Relaxed structures: P42/mnm TiO2(101) on C2/c CaAl4O7(100)

2 cells of TiO2(101) on 1 of CaAl4O7(100), with [10-1] along [001]; the film is strained by −0.3% and −3.4% in the plane and +1.6% along its normal. The learned potential PET-MAD placed the film on the substrate, for up to three pairs of terminations. DFT then relaxed up to 6 Å on each side of the interface, with the rest of the substrate held and the rest of the film rigid, and the same atoms of each slab alone.

The interface (24 Al, 6 Ca, 106 O and 32 Ti atoms), relaxed in r2SCAN+rVV10:
168
Lattice="5.441 0 0 0 8.8619 0 0 0 50.4" pbc="T T F"
O 3.194 8.642 6.516
Ca 4.058 6.538 6.93
O 3.003 4.479 7.336
O 4.976 2.255 7.402
Al 4.218 0.773 7.588
O 0.117 5.064 7.567
Al 1.886 8.493 7.778
Al 4.449 3.763 7.989
Al 1.705 5.212 8.194
O 2.229 6.866 8.205
O 0.091 8.486 8.235
O 2.783 0.875 8.673
O 4.25 3.864 9.828
O 1.527 4.707 9.88
Al 0.106 8.076 10.124
Al 2.832 0.796 10.41
O 4.891 6.548 10.626
Al 5.406 4.893 10.734
O 4.463 0.391 10.844
Al 2.738 3.845 10.807
O 1.686 8.389 10.81
O 2.262 2.237 11.127
Ca 0.402 1.705 12.261
O 0.402 4.14 12.261
O 3.123 4.722 12.261
Ca 3.123 7.157 12.261
O 1.822 0.466 13.673
O 4.116 2.263 13.722
Al 3.604 3.909 13.739
Al 0.884 4.953 13.739
O 1.395 6.599 13.722
O 4.542 8.396 13.673
Al 3.436 0.766 14.267
Al 0.715 8.095 14.267
O 2.036 3.926 14.63
O 4.756 4.936 14.63
O 3.329 0.505 16.036
O 0.608 8.357 16.036
Al 1.929 3.664 16.399
Al 4.649 5.197 16.399
Al 1.76 0.522 16.927
O 1.249 2.168 16.944
O 3.97 6.694 16.944
Al 4.481 8.34 16.927
O 3.543 3.965 16.993
O 0.822 4.897 16.993
O 4.962 0.291 18.404
Ca 4.962 2.726 18.404
Ca 2.242 6.136 18.404
O 2.242 8.571 18.404
O 3.171 2.278 19.625
O 0.929 4.124 19.743
Al 2.635 0.661 19.8
O 3.623 4.968 19.86
Al 5.313 8.494 20.03
O 0.487 6.83 20.201
Al 2.51 3.688 20.344
Al 5.22 5.231 20.47
O 1.077 0.857 20.666
O 3.715 8.634 20.831
O 2.496 3.66 22.12
O 5.316 4.762 22.237
Al 1.005 0.982 22.459
O 3.483 6.548 22.474
Ca 1.241 6.738 22.568
O 0.036 8.472 22.62
Al 3.799 8.257 22.675
Al 3.617 4.856 23.004
O 2.519 0.537 23.259
O 0.124 2.232 23.269
Al 1.052 3.776 23.264
O 1.978 5.209 23.951
O 4.134 4.057 24.581
O 1.261 7.647 24.812
O 3.993 8.038 24.751
O 1.388 3.22 25.026
Ti 2.506 0.079 25.309
Ti 5.217 2.394 25.368
Ti 2.603 4.604 25.636
Ti 5.287 7.029 25.785
O 3.549 1.613 26.109
O 0.779 1.012 26.161
O 0.923 5.556 26.36
O 3.677 5.995 26.361
O 5.09 3.322 27.122
O 2.405 8.222 27.19
O 2.389 3.783 27.357
O 5.103 7.792 27.382
Ti 0.92 0.311 27.995
Ti 3.605 2.415 27.95
Ti 0.777 4.631 27.995
Ti 3.464 6.859 28.054
O 4.782 1.158 28.774
O 2.064 1.553 28.777
O 4.744 5.549 28.815
O 2.01 5.991 28.834
O 3.53 3.329 29.735
O 0.786 3.747 29.748
O 0.813 8.238 29.743
O 3.518 7.798 29.75
Ti 4.726 0.247 30.537
Ti 2.007 2.463 30.535
Ti 4.726 4.678 30.537
Ti 2.007 6.894 30.535
O 3.188 1.139 31.322
O 0.471 1.573 31.321
O 3.188 5.57 31.322
O 0.471 6.004 31.321
O 1.942 3.353 32.278
O 4.664 3.787 32.276
O 1.942 7.784 32.278
O 4.664 8.217 32.276
Ti 3.128 0.247 33.062
Ti 0.409 2.463 33.06
Ti 3.128 4.678 33.062
Ti 0.409 6.894 33.06
O 1.591 1.139 33.847
O 4.315 1.573 33.846
O 1.591 5.57 33.847
O 4.315 6.004 33.846
O 0.344 3.353 34.803
O 3.067 3.787 34.801
O 0.344 7.784 34.803
O 3.067 8.217 34.801
Ti 1.531 0.247 35.587
Ti 4.253 2.463 35.585
Ti 1.531 4.678 35.587
Ti 4.253 6.894 35.585
O 5.435 1.139 36.373
O 2.717 1.573 36.371
O 5.435 5.57 36.373
O 2.717 6.004 36.371
O 4.188 3.353 37.328
O 1.469 3.787 37.326
O 4.188 7.784 37.328
O 1.469 8.217 37.326
Ti 5.374 0.247 38.112
Ti 2.656 2.463 38.11
Ti 5.374 4.678 38.112
Ti 2.656 6.894 38.11
O 3.887 1.148 38.914
O 1.166 1.562 38.918
O 3.887 5.579 38.914
O 1.166 5.993 38.918
O 2.627 3.389 39.843
O 5.348 3.75 39.842
O 2.627 7.82 39.843
O 5.348 8.181 39.842
Ti 3.869 0.142 40.675
Ti 1.148 2.563 40.67
Ti 3.869 4.573 40.675
Ti 1.148 6.994 40.67
O 2.337 1.182 41.392
O 5.058 1.525 41.392
O 2.337 5.612 41.392
O 5.058 5.956 41.392
O 1.066 3.364 42.392
O 3.788 3.775 42.389
O 1.066 7.795 42.392
O 3.788 8.206 42.389
Ti 2.202 0.47 43.067
Ti 4.924 2.235 43.068
Ti 2.202 4.901 43.067
Ti 4.924 6.666 43.068
O 0.753 1.181 43.914
O 3.471 1.528 43.911
O 0.753 5.612 43.914
O 3.471 5.959 43.911

The strained slab of P42/mnm TiO2(101) alone (64 O and 32 Ti atoms), relaxed in r2SCAN+rVV10:
96
Lattice="5.441 0 0 0 8.8619 0 0 0 33.6" pbc="T T F"
O 1.21 3.404 7.214
O 3.931 3.739 7.215
O 1.213 7.83 7.213
O 3.933 8.174 7.214
Ti 2.474 0.027 8.046
Ti 5.197 2.682 8.045
Ti 2.476 4.461 8.046
Ti 5.195 7.114 8.046
O 0.889 1.151 8.741
O 3.609 1.559 8.744
O 0.889 5.583 8.743
O 3.61 5.991 8.741
O 5.064 3.397 9.727
O 2.343 3.745 9.728
O 5.062 7.829 9.728
O 2.341 8.174 9.728
Ti 0.809 0.342 10.456
Ti 3.531 2.369 10.453
Ti 0.809 4.773 10.456
Ti 3.53 6.8 10.454
O 4.774 1.176 11.289
O 2.053 1.536 11.287
O 4.774 5.607 11.288
O 2.054 5.967 11.288
O 3.51 3.368 12.204
O 0.789 3.775 12.204
O 3.511 7.799 12.203
O 0.79 8.206 12.203
Ti 4.737 0.247 13.014
Ti 2.019 2.462 13.011
Ti 4.737 4.678 13.014
Ti 2.019 6.894 13.011
O 3.2 1.139 13.799
O 0.483 1.573 13.798
O 3.2 5.57 13.799
O 0.483 6.004 13.798
O 1.953 3.353 14.755
O 4.676 3.786 14.753
O 1.953 7.784 14.755
O 4.676 8.217 14.753
Ti 3.14 0.247 15.539
Ti 0.421 2.462 15.536
Ti 3.14 4.678 15.539
Ti 0.421 6.894 15.536
O 1.603 1.139 16.324
O 4.327 1.573 16.323
O 1.603 5.57 16.324
O 4.327 6.004 16.323
O 0.356 3.353 17.28
O 3.078 3.786 17.278
O 0.356 7.784 17.28
O 3.078 8.217 17.278
Ti 1.542 0.247 18.064
Ti 4.265 2.462 18.061
Ti 1.542 4.678 18.064
Ti 4.265 6.894 18.061
O 0.005 1.139 18.849
O 2.729 1.573 18.848
O 0.005 5.57 18.849
O 2.729 6.004 18.848
O 4.2 3.353 19.805
O 1.481 3.786 19.803
O 4.2 7.784 19.805
O 1.481 8.217 19.803
Ti 5.386 0.247 20.589
Ti 2.667 2.462 20.586
Ti 5.386 4.678 20.589
Ti 2.667 6.894 20.586
O 3.898 1.148 21.391
O 1.177 1.562 21.395
O 3.898 5.579 21.391
O 1.177 5.993 21.395
O 2.639 3.389 22.319
O 5.36 3.75 22.319
O 2.639 7.82 22.319
O 5.36 8.181 22.319
Ti 1.16 2.563 23.147
Ti 1.16 6.994 23.147
Ti 3.881 0.142 23.152
Ti 3.881 4.573 23.152
O 2.348 1.181 23.869
O 5.069 1.525 23.869
O 2.348 5.612 23.869
O 5.069 5.956 23.869
O 1.078 3.364 24.868
O 3.8 3.775 24.866
O 1.078 7.794 24.868
O 3.8 8.206 24.866
Ti 2.213 0.47 25.544
Ti 4.936 2.235 25.545
Ti 2.213 4.901 25.544
Ti 4.936 6.665 25.545
O 0.764 1.181 26.391
O 3.483 1.528 26.388
O 0.764 5.612 26.391
O 3.483 5.959 26.388
